Relaxed structures: Pm-3m FeRh(111) on R-3m GaGeTe(0001)

1 cell of FeRh(111) on 1 of GaGeTe(0001), with [1-10] along [1-210]; the film is strained by −4.0% and −4.0% in the plane and +4.3% along its normal. The learned potential PET-MAD placed the film on the substrate, for up to three pairs of terminations. DFT then relaxed up to 6 Å on each side of the interface, with the rest of the substrate held and the rest of the film rigid, and the same atoms of each slab alone.

The interface (7 Fe, 4 Ga, 4 Ge, 7 Rh and 4 Te atoms), relaxed in r2SCAN+rVV10:
26
Lattice="4.0539 0 0 -2.0269 3.5107 0 0 0 48" pbc="T T F"
Te 0.008 0.002 7.173
Ga 2.033 1.173 8.43
Ge 2.028 1.17 10.853
Ge 0 2.341 11.665
Ga 0 2.341 14.09
Te 0 0 15.35
Te 0 2.341 18.916
Ga 0 0 20.176
Ge 0 0 22.6
Ge 2.026 1.171 23.4
Ga 1.891 1.254 25.863
Te -0.075 2.389 27.254
Rh 3.068 0.577 29.109
Fe 1.076 1.728 29.894
Rh -0.939 2.891 30.867
Fe 3.115 0.55 31.682
Rh 1.087 1.721 32.593
Fe -0.94 2.892 33.492
Rh 3.113 0.552 34.367
Fe 1.085 1.723 35.266
Rh -0.942 2.894 36.165
Fe 3.112 0.553 37.064
Rh 1.085 1.723 37.963
Fe -0.942 2.894 38.862
Rh 3.112 0.553 39.761
Fe 1.085 1.723 40.66

The slab of R-3m GaGeTe(0001) alone (4 Ga, 4 Ge and 4 Te atoms), relaxed in r2SCAN+rVV10:
12
Lattice="4.0539 0 0 -2.0269 3.5107 0 0 0 33.6" pbc="T T F"
Te 0.008 0.002 6.838
Ga 2.033 1.173 8.095
Ge 2.028 1.17 10.518
Ge 0 2.341 11.33
Ga 0 2.341 13.754
Te 0 0 15.014
Te 0 2.341 18.58
Ga 0 0 19.84
Ge 0 0 22.265
Ge 2.026 1.171 23.063
Ga 2.023 1.172 25.489
Te -0.004 2.342 26.747

The strained slab of Pm-3m FeRh(111) alone (7 Fe and 7 Rh atoms), relaxed in r2SCAN+rVV10:
14
Lattice="4.0539 0 0 -2.0269 3.5107 0 0 0 25.6" pbc="T T F"
Rh 3.031 0.61 7.145
Fe 1.004 1.78 7.892
Rh -1.023 2.95 8.809
Fe 3.031 0.61 9.648
Rh 1.003 1.781 10.587
Fe -1.023 2.951 11.467
Rh 3.031 0.61 12.352
Fe 1.005 1.78 13.25
Rh -1.022 2.95 14.148
Fe 3.032 0.61 15.047
Rh 1.005 1.78 15.946
Fe -1.022 2.95 16.845
Rh 3.032 0.61 17.744
Fe 1.005 1.78 18.643

The interface (7 Fe, 4 Ga, 4 Ge, 7 Rh and 4 Te atoms), relaxed in r2SCAN+rVV10:
26
Lattice="4.0539 0 0 -2.0269 3.5107 0 0 0 48" pbc="T T F"
Te 0.008 0.002 6.833
Ga 2.033 1.173 8.09
Ge 2.028 1.17 10.513
Ge 0 2.341 11.325
Ga 0 2.341 13.75
Te 0 0 15.01
Te 0 2.341 18.575
Ga 0 0 19.835
Ge 0 0 22.26
Ge 2.024 1.172 23.059
Ga 2.039 1.163 25.499
Te 0.009 2.336 26.774
Fe 0.002 2.333 29.452
Rh 2.025 3.506 30.29
Fe 2.024 1.166 30.96
Rh -0.004 2.337 32
Fe 2.023 3.507 32.874
Rh 2.023 1.167 33.747
Fe -0.002 2.336 34.664
Rh 2.025 3.506 35.536
Fe 2.025 1.165 36.435
Rh -0.002 2.336 37.334
Fe 2.025 3.506 38.233
Rh 2.025 1.165 39.132
Fe -0.002 2.336 40.031
Rh 2.025 3.506 40.93

The strained slab of Pm-3m FeRh(111) alone (7 Fe and 7 Rh atoms), relaxed in r2SCAN+rVV10:
14
Lattice="4.0539 0 0 -2.0269 3.5107 0 0 0 25.6" pbc="T T F"
Fe -0.026 2.346 7.151
Rh 4.027 0.006 8.004
Fe 2.001 1.176 8.648
Rh -0.026 2.346 9.711
Fe 4.028 0.006 10.583
Rh 2.002 1.176 11.458
Fe -0.023 2.344 12.376
Rh 4.032 0.004 13.25
Fe 2.005 1.174 14.148
Rh -0.022 2.344 15.047
Fe 4.032 0.004 15.946
Rh 2.005 1.174 16.845
Fe -0.022 2.344 17.744
Rh 4.032 0.004 18.643
